Relaxed point defects in Cs2Pb2Te3 (C2/c)

Each is one defect in a periodic cell, named by the atoms that it adds and removes. Nearby atoms may have rearranged, and its site needn't be the most stable one. Unless it was free, the lattice is the bulk crystal's, which may come from another functional.

One Te vacancy (Cs16Pb16Te23, charge +2), relaxed in r2SCAN+rVV10:
55
Lattice="2.3155 -10.2883 -8.0469 2.3155 10.2883 -8.0469 14.4249 0 -0.0088" pbc="T T T"
Te 6.904 -1.469 -14.911
Te 11.265 -0.055 -14.091
Te 15.623 -1.471 -13.268
Pb 15.626 -4.417 -12.465
Cs 9.563 -3.113 -12.481
Pb 8.339 0.736 -12.545
Cs 16.761 2.093 -12.418
Cs 4.689 -1.984 -11.716
Cs 11.788 3.094 -11.719
Pb 5.945 4.502 -11.653
Pb 13.037 -0.877 -11.541
Te 5.819 1.669 -10.682
Te 12.862 6.609 -10.7
Te 12.975 -3.947 -10.633
Te 17.291 5.24 -10.249
Te 10.085 0.016 -10.053
Te 2.926 -5.042 -9.879
Te 14.432 1.384 -9.464
Te 7.241 6.343 -9.498
Te 7.354 -3.672 -9.433
Pb 7.179 9.412 -8.589
Pb 14.27 -5.786 -8.475
Pb 7.223 -0.727 -8.546
Pb 14.333 4.33 -8.522
Cs 8.425 -7.188 -8.411
Cs 15.576 -2.016 -8.396
Cs 15.524 8.306 -8.415
Cs 8.429 3.05 -8.289
Cs 3.416 2.055 -7.755
Cs 3.455 -8.194 -7.715
Pb 4.961 -4.287 -7.668
Cs 10.723 -3.101 -7.687
Pb 4.588 5.872 -7.663
Cs 10.655 7.171 -7.651
Pb 11.873 -9.551 -7.584
Pb 11.917 0.741 -7.568
Te 4.547 -1.417 -6.786
Te 11.747 -6.641 -6.738
Te 11.863 3.696 -6.71
Te 8.95 -0.139 -6.042
Te 16.161 5.105 -6.048
Te 6.039 3.701 -5.375
Te 6.149 -6.643 -5.346
Te 13.351 -1.417 -5.286
Pb 5.982 0.746 -4.515
Pb 12.94 -4.29 -4.414
Cs 7.177 -3.101 -4.397
Cs 14.484 2.057 -4.332
Cs 9.472 3.05 -3.795
Cs 2.322 -2.015 -3.677
Pb 3.568 4.338 -3.565
Pb 10.674 -0.728 -3.534
Te 3.47 1.393 -2.625
Te 7.814 0.018 -2.026
Te 12.085 1.671 -1.403

One Te vacancy (Cs16Pb16Te23, charge -2), relaxed in r2SCAN+rVV10:
55
Lattice="2.3155 -10.2883 -8.0469 2.3155 10.2883 -8.0469 14.4249 0 -0.0088" pbc="T T T"
Te 6.892 -1.131 -14.814
Te 11.267 0.091 -14.084
Te 15.637 -1.134 -13.375
Cs 9.495 -3.012 -12.741
Pb 8.258 0.802 -12.622
Cs 16.774 2.226 -12.475
Pb 15.277 -4.761 -12.305
Cs 4.598 -2.175 -11.946
Pb 13.12 -0.591 -11.705
Cs 11.807 3.114 -11.682
Te 12.82 -3.533 -11.01
Te 5.641 1.225 -10.75
Pb 5.524 4.298 -10.81
Te 12.792 6.675 -10.531
Te 17.083 5.273 -10.202
Te 10.119 0.044 -10.012
Te 3.131 -5.013 -9.924
Te 7.42 -3.618 -9.608
Pb 14.691 -5.981 -9.324
Te 14.516 1.416 -9.255
Te 7.387 6.759 -9.128
Pb 7.228 -0.708 -8.611
Cs 15.554 -2.113 -8.465
Cs 8.376 3.088 -8.471
Cs 8.4 -7.175 -8.439
Pb 14.276 4.285 -8.384
Pb 7.094 9.703 -8.426
Cs 15.615 8.116 -8.187
Cs 10.774 -3.112 -7.838
Pb 4.933 5.526 -7.831
Cs 3.447 -8.058 -7.661
Pb 5.154 -4.323 -7.666
Cs 3.509 1.95 -7.68
Pb 11.953 -9.474 -7.504
Pb 11.846 0.717 -7.529
Cs 10.715 7.279 -7.403
Te 11.77 -6.566 -6.713
Te 4.551 -1.513 -6.727
Te 11.671 3.699 -6.697
Te 8.952 -0.093 -6.04
Te 1.738 4.864 -6.031
Te 6.117 -6.575 -5.355
Te 13.353 -1.512 -5.359
Te 6.23 3.694 -5.386
Pb 6.058 0.71 -4.555
Pb 12.747 -4.321 -4.418
Cs 14.387 1.955 -4.395
Cs 7.128 -3.115 -4.253
Pb 3.633 4.275 -3.694
Cs 2.347 -2.123 -3.63
Cs 9.527 3.085 -3.607
Pb 10.675 -0.706 -3.47
Te 3.384 1.401 -2.832
Te 7.783 0.043 -2.068
Te 12.259 1.233 -1.31

One Cs vacancy (Cs15Pb16Te24, charge -1), relaxed in r2SCAN+rVV10:
55
Lattice="2.3155 -10.2883 -8.0469 2.3155 10.2883 -8.0469 14.4249 0 -0.0088" pbc="T T T"
Te 6.867 -1.501 -14.806
Te 11.226 -0.098 -14.103
Te 15.686 -1.446 -13.349
Pb 15.537 -4.365 -12.554
Pb 8.252 0.827 -12.574
Cs 16.809 2.058 -12.571
Cs 9.482 -3.06 -12.378
Cs 4.682 -2.066 -11.693
Cs 11.936 3.067 -11.741
Pb 13.046 -0.758 -11.64
Pb 5.847 4.369 -11.607
Te 12.92 -3.683 -10.817
Te 12.924 6.601 -10.775
Te 5.699 1.456 -10.727
Te 17.297 -5.055 -10.104
Te 10.083 0.087 -10.119
Te 17.278 5.216 -10.087
Te 14.552 1.457 -9.397
Te 7.309 -3.733 -9.279
Te 7.311 6.592 -9.342
Pb 14.482 -5.943 -8.548
Pb 7.143 -0.807 -8.49
Pb 14.398 4.38 -8.54
Pb 7.091 9.504 -8.49
Cs 15.535 -2.059 -8.416
Cs 8.338 3.076 -8.424
Cs 15.618 8.298 -8.415
Cs 8.228 -7.261 -8.345
Cs 10.743 -3.071 -7.716
Cs 3.507 2.037 -7.654
Cs 10.722 7.214 -7.689
Pb 11.878 -9.502 -7.639
Pb 4.602 -4.532 -7.553
Pb 11.9 0.751 -7.642
Pb 4.68 5.89 -7.597
Te 11.741 -6.588 -6.838
Te 4.542 -1.546 -6.79
Te 11.771 3.647 -6.8
Te 8.995 -0.069 -6.076
Te 1.745 -5.187 -6.034
Te 1.743 5.061 -6.045
Te 13.367 -1.422 -5.281
Te 6.153 3.722 -5.292
Te 6.174 -6.524 -5.186
Pb 13.221 -4.364 -4.511
Pb 5.953 0.792 -4.487
Cs 7.199 -3.019 -4.391
Cs 14.379 2.09 -4.284
Cs 2.354 -2.073 -3.655
Cs 9.544 3.087 -3.672
Pb 10.73 -0.751 -3.561
Pb 3.527 4.376 -3.562
Te 3.394 1.449 -2.794
Te 7.752 0.083 -2.043
Te 12.16 1.423 -1.301

One Pb vacancy (Cs16Pb15Te24, charge -2), relaxed in r2SCAN+rVV10:
55
Lattice="2.3155 -10.2883 -8.0469 2.3155 10.2883 -8.0469 14.4249 0 -0.0088" pbc="T T T"
Te 6.749 -1.442 -14.866
Te 11.368 -0.062 -14.062
Te 15.752 -1.402 -13.259
Pb 15.533 -4.363 -12.555
Cs 9.447 -3 -12.495
Pb 8.238 0.839 -12.465
Cs 16.958 2.112 -12.37
Cs 4.694 -2.195 -11.76
Cs 11.894 3.086 -11.748
Pb 13.055 -0.695 -11.592
Te 12.849 -3.606 -10.876
Te 12.819 6.609 -10.887
Te 5.815 1.1 -10.597
Te 17.295 -5.127 -10.092
Te 17.201 5.234 -10.071
Te 10.161 0.106 -10.049
Te 7.245 -3.851 -9.397
Te 14.552 1.549 -9.27
Te 7.35 6.72 -9.122
Pb 14.367 -5.88 -8.577
Pb 7.142 -0.851 -8.562
Cs 8.278 3.191 -8.573
Pb 14.386 4.462 -8.559
Cs 15.558 -2.016 -8.49
Cs 8.315 -7.265 -8.401
Cs 15.46 8.205 -8.429
Pb 7.15 9.601 -8.413
Cs 3.532 -8.2 -7.7
Cs 10.679 -3.08 -7.678
Cs 3.552 2.09 -7.702
Cs 10.805 7.263 -7.654
Pb 11.93 -9.545 -7.593
Pb 4.639 5.946 -7.648
Pb 4.623 -4.44 -7.519
Pb 11.844 0.818 -7.543
Te 11.756 -6.65 -6.813
Te 4.543 -1.463 -6.807
Te 11.641 3.732 -6.784
Te 16.018 -5.163 -6.161
Te 9.009 -0.007 -5.995
Te 16.126 5.043 -6.047
Te 6.147 -6.596 -5.313
Te 13.414 -1.463 -5.278
Te 6.178 3.716 -5.293
Pb 13.24 -4.393 -4.555
Pb 6.049 0.768 -4.526
Cs 14.337 2.058 -4.436
Cs 7.088 -3.097 -4.317
Cs 2.482 -2.357 -3.719
Pb 10.764 -0.744 -3.561
Cs 9.571 3.114 -3.584
Pb 3.524 4.271 -3.574
Te 3.347 1.31 -2.862
Te 7.766 0.054 -2.014
Te 12.261 1.427 -1.247

One interstitial Te atom (Cs16Pb16Te25, charge -2), loosely relaxed in r2SCAN+rVV10:
57
Lattice="2.3155 -10.2883 -8.0469 2.3155 10.2883 -8.0469 14.4249 0 -0.0088" pbc="T T T"
Te 6.763 -1.414 -14.961
Te 11.033 0.182 -14.262
Te 15.566 -1.493 -13.374
Cs 16.793 2.086 -12.73
Pb 8.283 0.822 -12.638
Pb 15.518 -4.381 -12.524
Cs 9.477 -3.013 -12.483
Pb 12.759 -1.01 -11.872
Cs 11.704 3.278 -11.751
Cs 4.627 -1.934 -11.665
Pb 5.861 4.52 -11.638
Pb 5.811 -5.853 -11.513
Te 5.665 1.578 -10.997
Te 12.789 6.668 -10.784
Te 12.963 -4.029 -10.701
Te 14.183 1.079 -10.328
Te 9.948 0.115 -10.169
Te 2.949 -4.94 -10.004
Te 3.056 5.215 -9.989
Te 7.317 -3.545 -9.302
Te 7.366 6.577 -9.294
Te 14.447 -9.021 -8.9
Cs 8.378 -7.046 -8.594
Pb 7.176 -0.658 -8.557
Cs 15.52 -2.028 -8.487
Pb 14.311 -5.953 -8.439
Cs 15.45 8.025 -8.399
Cs 8.401 3.058 -8.348
Pb 14.782 3.799 -8.186
Cs 10.762 -2.867 -7.779
Pb 12.531 0.827 -7.721
Cs 4.193 2.269 -7.686
Cs 10.69 7.238 -7.691
Cs 3.493 -8.122 -7.564
Pb 4.677 -4.276 -7.534
Pb 4.738 5.978 -7.544
Pb 11.718 -9.408 -7.427
Te 11.876 3.713 -6.884
Te 11.647 -6.387 -6.797
Te 4.477 -1.38 -6.813
Te 15.407 1.229 -6.82
Te 16.142 -5.05 -6.008
Te 8.859 -0.086 -6.036
Te 1.863 5.276 -5.914
Te 6.145 -6.514 -5.387
Te 13.331 -1.645 -5.192
Te 6.367 3.685 -4.947
Cs 7.107 -3.013 -4.422
Pb 6.057 0.756 -4.405
Pb 13.119 -4.484 -4.337
Cs 14.107 2.211 -3.8
Cs 2.317 -1.936 -3.703
Cs 9.765 2.856 -3.712
Pb 10.734 -0.806 -3.594
Te 3.295 1.526 -2.65
Te 7.833 0.066 -1.961
Pb 4.761 -0.701 -0.585

One interstitial Cs atom (Cs17Pb16Te24, charge +1), relaxed in r2SCAN+rVV10:
57
Lattice="2.3155 -10.2883 -8.0469 2.3155 10.2883 -8.0469 14.4249 0 -0.0088" pbc="T T T"
Te 6.919 -1.42 -14.932
Te 11.316 -0.077 -14.123
Te 15.749 -1.437 -13.3
Pb 8.5 0.805 -12.695
Cs 16.753 2.125 -12.599
Pb 15.577 -4.294 -12.502
Cs 9.495 -3.065 -12.45
Cs 4.8 -2.094 -11.809
Pb 6.013 4.385 -11.801
Cs 11.941 3.151 -11.705
Pb 13.076 -0.758 -11.648
Te 5.79 1.442 -11.27
Te 12.927 -3.684 -10.873
Te 10.14 0.109 -10.126
Te 2.914 5.311 -10.124
Te 3.043 -4.958 -10.036
Te 14.661 1.48 -9.456
Te 7.401 -3.557 -9.258
Te 7.426 6.603 -9.329
Te 14.553 -8.889 -8.895
Pb 7.301 -0.651 -8.576
Pb 14.499 4.361 -8.568
Pb 7.273 9.531 -8.562
Cs 8.394 -7.128 -8.543
Cs 15.548 -2.115 -8.544
Cs 8.426 3.106 -8.465
Pb 14.324 -5.928 -8.406
Cs 15.564 8.169 -8.359
Cs 4.192 2.381 -8.251
Cs 10.836 -2.978 -7.682
Pb 4.79 6.009 -7.669
Cs 10.835 7.194 -7.7
Cs 3.592 -8.156 -7.622
Pb 4.778 -4.22 -7.597
Pb 11.978 0.778 -7.645
Pb 11.824 -9.492 -7.481
Te 4.577 -1.249 -6.882
Te 11.712 -6.506 -6.786
Te 11.843 3.651 -6.818
Te 1.784 -5.109 -6.076
Te 9.035 0.007 -6.055
Cs 1.772 0.957 -6.098
Te 1.816 4.842 -6.062
Te 6.305 -6.521 -5.403
Te 6.244 3.671 -5.26
Te 13.456 -1.283 -5.221
Pb 13.262 -4.251 -4.52
Cs 7.221 -2.999 -4.471
Pb 6.067 0.779 -4.489
Cs 13.9 2.367 -3.82
Cs 2.488 -2.122 -3.602
Cs 9.652 3.079 -3.624
Pb 3.551 4.36 -3.579
Pb 10.755 -0.688 -3.523
Te 10.637 -3.598 -2.829
Te 3.361 1.468 -2.731
Te 7.898 0.08 -1.999

One interstitial Pb atom (Cs16Pb17Te24, charge +2), relaxed in r2SCAN+rVV10:
57
Lattice="2.3155 -10.2883 -8.0469 2.3155 10.2883 -8.0469 14.4249 0 -0.0088" pbc="T T T"
Te 11.25 -0.043 -14.178
Te 16.273 -1.607 -13.623
Pb 4.694 -2.687 -12.95
Pb 15.548 -4.372 -12.586
Pb 8.365 0.728 -12.6
Cs 16.703 2.06 -12.614
Cs 9.437 -3.026 -12.494
Cs 11.916 3.056 -11.832
Pb 5.898 4.331 -11.683
Pb 12.915 -0.625 -11.581
Te 12.975 -3.553 -10.974
Te 5.777 1.406 -10.903
Te 12.854 6.465 -10.843
Cs 3.23 -1.06 -10.164
Te 17.346 5.093 -10.176
Te 2.923 -4.902 -10.145
Te 10.248 0.033 -10.103
Te 7.222 -3.603 -9.405
Te 14.644 1.288 -9.327
Te 7.422 6.629 -9.293
Cs 15.664 8.244 -8.939
Pb 14.353 4.281 -8.689
Pb 14.371 -5.952 -8.559
Cs 8.308 -7.126 -8.476
Pb 7.094 -0.776 -8.457
Cs 8.394 3.06 -8.486
Cs 15.068 -2.291 -7.993
Cs 3.522 -8.273 -7.773
Pb 4.832 5.845 -7.78
Pb 11.894 -9.534 -7.671
Cs 10.704 -3.102 -7.724
Cs 3.611 2.084 -7.671
Pb 4.657 -4.384 -7.609
Pb 11.935 0.701 -7.556
Cs 10.842 7.196 -7.62
Te 11.742 -6.642 -6.922
Te 11.803 3.623 -6.918
Te 4.383 8.717 -6.894
Te 4.525 -1.463 -6.684
Te 16.189 4.975 -6.175
Te 1.783 -5.319 -6.085
Te 9.034 -0.066 -6.06
Te 6.169 -6.66 -5.36
Te 6.192 3.781 -5.344
Te 13.344 -1.437 -4.952
Pb 13.184 -4.427 -4.488
Pb 5.981 0.858 -4.541
Cs 7.199 -3.132 -4.418
Cs 14.39 2.098 -4.403
Cs 9.595 3.145 -3.74
Cs 2.411 -2.111 -3.603
Pb 3.574 4.436 -3.597
Pb 10.651 -0.836 -3.535
Te 3.392 1.499 -2.86
Te 7.708 0.078 -2.045
Te 12.173 1.482 -1.345
Pb 5.023 -0.698 -0.605

One interstitial Pb atom (Cs16Pb17Te24, charge +1, atomic moments summing to 0.4 μB), relaxed in r2SCAN+rVV10:
57
Lattice="2.3155 -10.2883 -8.0469 2.3155 10.2883 -8.0469 14.4249 0 -0.0088" pbc="T T T"
Te 11.299 -0.047 -14.128
Te 15.714 -1.452 -13.532
Pb 5.106 -2.851 -12.801
Pb 15.514 -4.336 -12.607
Pb 8.378 0.746 -12.597
Cs 16.757 2.117 -12.615
Cs 9.496 -3.048 -12.472
Cs 11.918 2.995 -11.768
Pb 13.135 -0.789 -11.698
Pb 5.94 4.352 -11.699
Te 12.925 -3.707 -10.88
Te 5.781 1.428 -10.883
Te 12.857 6.489 -10.857
Cs 3.199 -1.031 -10.311
Te 2.934 -4.844 -10.176
Te 17.31 5.15 -10.175
Te 10.098 0.042 -10.103
Te 7.271 -3.631 -9.402
Te 14.626 1.273 -9.384
Te 7.362 6.582 -9.413
Pb 14.365 4.28 -8.734
Pb 14.357 -5.967 -8.558
Pb 7.196 -0.732 -8.578
Cs 15.554 8.217 -8.628
Cs 8.342 -7.129 -8.457
Cs 8.376 3.074 -8.447
Cs 15.107 -2.275 -8.013
Pb 4.822 5.837 -7.78
Cs 3.553 -8.259 -7.745
Cs 10.721 -3.083 -7.722
Cs 3.564 2.106 -7.681
Cs 10.728 7.134 -7.721
Pb 11.851 -9.53 -7.637
Pb 4.638 -4.349 -7.636
Pb 11.905 0.696 -7.613
Te 11.766 -6.599 -6.852
Te 11.824 3.605 -6.898
Te 4.488 8.716 -6.896
Te 4.474 -1.449 -6.774
Te 16.106 5.043 -6.203
Te 1.805 -5.299 -6.1
Te 9.026 -0.078 -6.063
Te 6.205 -6.626 -5.337
Te 6.172 3.742 -5.32
Te 13.335 -1.35 -5.011
Pb 13.177 -4.351 -4.499
Cs 7.184 -3.087 -4.5
Pb 5.937 0.797 -4.525
Cs 14.461 2.145 -4.34
Cs 9.592 3.06 -3.759
Cs 2.37 -2.107 -3.674
Pb 3.646 4.52 -3.594
Pb 10.671 -0.812 -3.532
Te 3.468 1.386 -2.725
Te 7.705 0.045 -2.06
Te 12.203 1.451 -1.322
Pb 5.021 -0.727 -0.62

Te in place of one Cs atom (Cs15Pb16Te25, charge +1), relaxed in r2SCAN+rVV10:
56
Lattice="2.3155 -10.2883 -8.0469 2.3155 10.2883 -8.0469 14.4249 0 -0.0088" pbc="T T T"
Pb 14.081 0.762 -15.485
Te 6.825 -1.271 -15.04
Te 11.335 0.012 -14.149
Te 15.641 -1.342 -13.431
Pb 15.456 -4.274 -12.646
Cs 9.479 -3.046 -12.645
Pb 8.114 0.735 -12.513
Cs 16.856 2.078 -12.518
Cs 4.637 -2.033 -11.944
Cs 11.73 3.138 -11.777
Pb 12.992 -0.707 -11.633
Pb 5.817 4.305 -11.3
Te 12.842 -3.684 -10.98
Te 12.843 6.648 -10.882
Te 5.771 1.304 -10.522
Te 17.163 -4.925 -10.202
Te 10.119 0.088 -10.147
Te 2.959 5.213 -10.035
Te 7.273 -3.727 -9.627
Te 14.501 1.605 -9.501
Te 7.316 6.398 -9.383
Te 15.175 -8.564 -8.564
Cs 15.573 -1.898 -8.627
Pb 7.115 9.441 -8.597
Pb 14.39 -5.676 -8.506
Pb 7.153 -0.868 -8.506
Cs 15.519 8.278 -8.509
Cs 8.311 -7.206 -8.442
Pb 14.333 4.401 -8.445
Cs 8.405 2.973 -8.212
Pb 4.722 -4.401 -7.884
Cs 10.726 -3.084 -7.88
Pb 11.988 0.69 -7.673
Cs 10.693 7.129 -7.694
Cs 3.447 2.024 -7.628
Pb 4.61 5.973 -7.542
Te 3.175 -7.679 -7.035
Te 4.557 -1.51 -6.863
Te 11.726 -6.525 -6.81
Te 11.836 3.557 -6.715
Te 1.955 -5.304 -6.083
Te 9.115 -0.152 -6.019
Te 1.777 5.028 -6.031
Te 5.85 -6.677 -5.461
Te 13.437 -1.631 -5.415
Te 6.152 3.633 -5.213
Cs 7.142 -3.152 -4.487
Pb 13.038 -4.443 -4.412
Pb 6.005 0.691 -4.446
Cs 14.385 1.983 -4.091
Cs 2.388 -2.119 -3.732
Pb 10.73 -0.735 -3.571
Cs 9.629 3.042 -3.595
Pb 3.564 4.232 -3.567
Te 3.474 1.247 -2.656
Te 7.926 0.001 -2.056

Te in place of one Cs atom (Cs15Pb16Te25, charge -1), relaxed in r2SCAN+rVV10:
56
Lattice="2.3155 -10.2883 -8.0469 2.3155 10.2883 -8.0469 14.4249 0 -0.0088" pbc="T T T"
Te 5.602 1.028 -14.84
Te 11.285 -0.055 -14.116
Te 15.652 -1.469 -13.377
Pb 7.828 1.091 -12.672
Cs 16.895 1.956 -12.553
Pb 15.485 -4.372 -12.525
Cs 9.484 -2.965 -12.485
Cs 4.721 -1.905 -11.859
Cs 11.903 2.985 -11.81
Pb 13.038 -0.809 -11.584
Pb 5.837 4.453 -11.472
Te 12.992 6.438 -10.783
Te 12.931 -3.764 -10.729
Te 5.682 1.558 -10.437
Te 2.923 -5.038 -10.128
Te 10.17 0.052 -10.054
Te 2.927 5.092 -10.034
Te 14.549 1.345 -9.481
Te 7.312 -3.701 -9.419
Te 7.289 6.667 -9.155
Pb 14.522 -6.013 -8.585
Pb 14.339 4.297 -8.587
Pb 7.231 -0.784 -8.494
Cs 15.598 -2.126 -8.36
Cs 8.503 3.165 -8.446
Cs 15.584 8.325 -8.433
Cs 8.165 -7.179 -8.29
Cs 10.71 -3.102 -7.72
Cs 10.77 7.216 -7.747
Pb 11.823 -9.508 -7.593
Pb 11.923 0.708 -7.64
Pb 4.683 -4.562 -7.529
Cs 3.326 1.887 -7.517
Pb 4.459 5.792 -7.519
Te 4.626 8.88 -7.068
Te 11.805 -6.569 -6.832
Te 11.808 3.677 -6.832
Te 4.619 -1.584 -6.699
Te 16.12 5.095 -6.068
Te 1.866 -5.323 -6.023
Te 9.062 -0.047 -6.036
Te 6.094 3.79 -5.487
Te 13.423 -1.557 -5.258
Te 6.218 -6.327 -5.071
Pb 5.949 0.853 -4.583
Pb 13.285 -4.493 -4.518
Cs 14.377 2.052 -4.327
Cs 7.233 -2.953 -4.239
Cs 9.47 3.136 -3.794
Cs 2.373 -2.077 -3.562
Pb 10.823 -0.834 -3.583
Pb 3.492 4.438 -3.575
Te 3.409 1.476 -2.907
Te 7.78 0.191 -2.088
Te 12.035 1.407 -1.498
Pb 5.029 -0.621 -0.587

Te in place of one Cs atom (Cs15Pb16Te25, charge -3), loosely relaxed in r2SCAN+rVV10:
56
Lattice="2.3155 -10.2883 -8.0469 2.3155 10.2883 -8.0469 14.4249 0 -0.0088" pbc="T T T"
Te 6.815 -1.887 -14.526
Te 11.157 -0.022 -14.129
Te 15.694 -1.579 -13.428
Pb 7.989 1.075 -12.804
Cs 16.825 1.973 -12.714
Pb 15.529 -4.456 -12.596
Te 8.663 4.002 -12.633
Cs 9.521 -2.957 -12.199
Cs 12.082 3.02 -11.785
Pb 13.039 -0.742 -11.571
Cs 4.56 -2.105 -11.514
Pb 5.776 4.389 -11.436
Te 12.85 6.624 -10.759
Te 12.996 -3.668 -10.674
Te 5.604 1.411 -10.657
Te 17.153 5.269 -10.206
Te 2.914 -5.23 -10.106
Te 10.338 0.106 -10.016
Te 14.65 1.303 -9.431
Te 7.166 6.699 -9.409
Te 7.286 -3.794 -9.253
Pb 14.529 -5.955 -8.559
Cs 8.425 3.115 -8.609
Pb 14.351 4.327 -8.635
Pb 7.144 -0.832 -8.516
Cs 15.694 8.376 -8.445
Cs 8.116 -7.297 -8.313
Cs 15.733 -2.148 -8.319
Pb 6.589 9.733 -8.239
Cs 10.707 -3.077 -7.68
Cs 3.424 2.143 -7.678
Pb 4.779 5.728 -7.71
Cs 10.549 7.293 -7.749
Pb 11.803 -9.549 -7.649
Pb 11.958 0.776 -7.571
Te 4.351 -8.539 -7.433
Pb 4.544 -5.468 -7.407
Te 11.699 -6.616 -6.978
Te 11.712 3.792 -6.886
Te 4.673 -1.196 -6.758
Te 16.026 5.12 -6.151
Te 9.09 0.013 -6.121
Te 1.813 -5.239 -5.98
Te 6.231 3.916 -5.458
Te 13.383 -1.471 -5.255
Pb 6.012 0.916 -4.702
Pb 13.038 -4.36 -4.513
Cs 7.155 -2.844 -4.406
Cs 14.327 2.073 -4.416
Cs 2.383 -2.024 -3.794
Cs 9.522 3.18 -3.707
Pb 3.517 4.484 -3.676
Pb 10.645 -0.671 -3.502
Te 3.419 1.533 -3.188
Te 7.798 0.144 -2.065
Te 12.133 1.453 -1.371

Te in place of one Cs atom (Cs15Pb16Te25, charge -2, atomic moments summing to 0.5 μB), loosely relaxed in r2SCAN+rVV10:
56
Lattice="2.3155 -10.2883 -8.0469 2.3155 10.2883 -8.0469 14.4249 0 -0.0088" pbc="T T T"
Te 5.678 1.228 -14.991
Te 11.285 -0.091 -14.108
Te 15.663 -1.48 -13.35
Pb 7.743 1.084 -12.811
Cs 16.952 1.977 -12.658
Pb 15.529 -4.387 -12.546
Cs 9.486 -2.952 -12.397
Cs 4.708 -1.948 -11.817
Cs 11.886 2.99 -11.797
Pb 13.031 -0.816 -11.557
Pb 5.782 4.438 -11.482
Te 12.966 6.471 -10.767
Te 12.951 -3.784 -10.714
Te 5.664 1.51 -10.468
Te 2.919 -5.039 -10.113
Te 17.248 5.174 -10.125
Te 10.202 0.032 -10.027
Te 14.579 1.368 -9.503
Te 7.327 -3.724 -9.359
Te 7.361 6.636 -9.313
Pb 14.533 -6.004 -8.579
Pb 14.369 4.319 -8.597
Pb 7.242 -0.791 -8.502
Cs 8.476 3.132 -8.457
Pb 7.148 9.568 -8.508
Cs 15.6 -2.086 -8.365
Cs 15.617 8.332 -8.393
Cs 8.105 -7.24 -8.262
Cs 10.733 -3.119 -7.68
Cs 10.761 7.224 -7.736
Pb 11.806 -9.554 -7.628
Pb 11.95 0.724 -7.628
Pb 4.701 5.679 -7.642
Pb 4.657 -4.572 -7.491
Cs 3.388 1.95 -7.545
Te 11.759 -6.644 -6.865
Te 4.558 8.604 -6.893
Te 11.785 3.701 -6.847
Te 4.613 -1.569 -6.727
Te 1.755 5.079 -6.091
Te 1.823 -5.171 -6.014
Te 9.073 -0.032 -6.043
Te 6.178 3.81 -5.354
Te 13.408 -1.463 -5.231
Te 6.191 -6.293 -5.024
Pb 5.949 0.861 -4.559
Pb 13.24 -4.429 -4.547
Cs 7.263 -2.924 -4.307
Cs 14.384 2.097 -4.328
Cs 9.505 3.108 -3.748
Cs 2.351 -2.044 -3.57
Pb 10.804 -0.807 -3.557
Pb 3.516 4.437 -3.582
Te 3.4 1.474 -2.909
Te 7.689 0.157 -2.058
Te 12.061 1.401 -1.483

Te in place of one Pb atom (Cs16Pb15Te25, charge +2), relaxed in r2SCAN+rVV10:
56
Lattice="2.3155 -10.2883 -8.0469 2.3155 10.2883 -8.0469 14.4249 0 -0.0088" pbc="T T T"
Te 6.91 -1.433 -14.742
Te 11.229 -0.015 -14.023
Te 15.598 -1.468 -13.351
Te 8.257 3.638 -13.218
Pb 8.459 0.628 -12.573
Pb 15.565 -4.39 -12.52
Cs 16.663 2.053 -12.488
Cs 9.618 -3.173 -12.419
Cs 4.606 -1.992 -11.691
Cs 11.802 3.104 -11.727
Te 5.607 4.307 -11.649
Pb 13.08 -0.851 -11.507
Te 12.972 -3.886 -10.663
Te 5.663 1.642 -10.713
Te 12.943 6.595 -10.746
Te 3.117 5.101 -10.073
Te 2.907 -5.059 -10.021
Te 10.163 0.057 -10.012
Te 7.353 -3.633 -9.411
Te 14.47 1.358 -9.436
Te 7.326 6.674 -9.31
Pb 7.194 -0.743 -8.56
Pb 14.271 -5.858 -8.532
Pb 14.292 4.299 -8.54
Pb 7.148 9.572 -8.511
Cs 8.301 -7.191 -8.391
Cs 15.599 -2.059 -8.362
Cs 8.371 3.15 -8.424
Cs 15.627 8.233 -8.433
Cs 3.526 -8.24 -7.811
Pb 4.841 -4.39 -7.676
Cs 10.687 -3.023 -7.712
Cs 10.677 7.258 -7.68
Pb 11.872 -9.442 -7.59
Pb 11.928 0.777 -7.569
Cs 3.385 1.998 -7.58
Pb 4.84 5.911 -7.528
Te 11.704 -6.484 -6.776
Te 4.603 -1.491 -6.844
Te 11.811 3.753 -6.826
Te 8.902 -0.065 -6.089
Te 16.137 5.1 -6.13
Te 1.869 -5.327 -5.999
Te 13.339 -1.515 -5.287
Te 6.11 3.664 -5.335
Pb 5.98 0.745 -4.494
Pb 13.13 -4.41 -4.442
Cs 7.205 -3.092 -4.369
Cs 14.4 2.058 -4.42
Cs 9.528 3.056 -3.798
Cs 2.399 -2.028 -3.684
Pb 10.708 -0.775 -3.58
Pb 3.507 4.413 -3.629
Te 3.385 1.497 -2.815
Te 7.796 0.098 -2.001
Te 12.107 1.54 -1.357
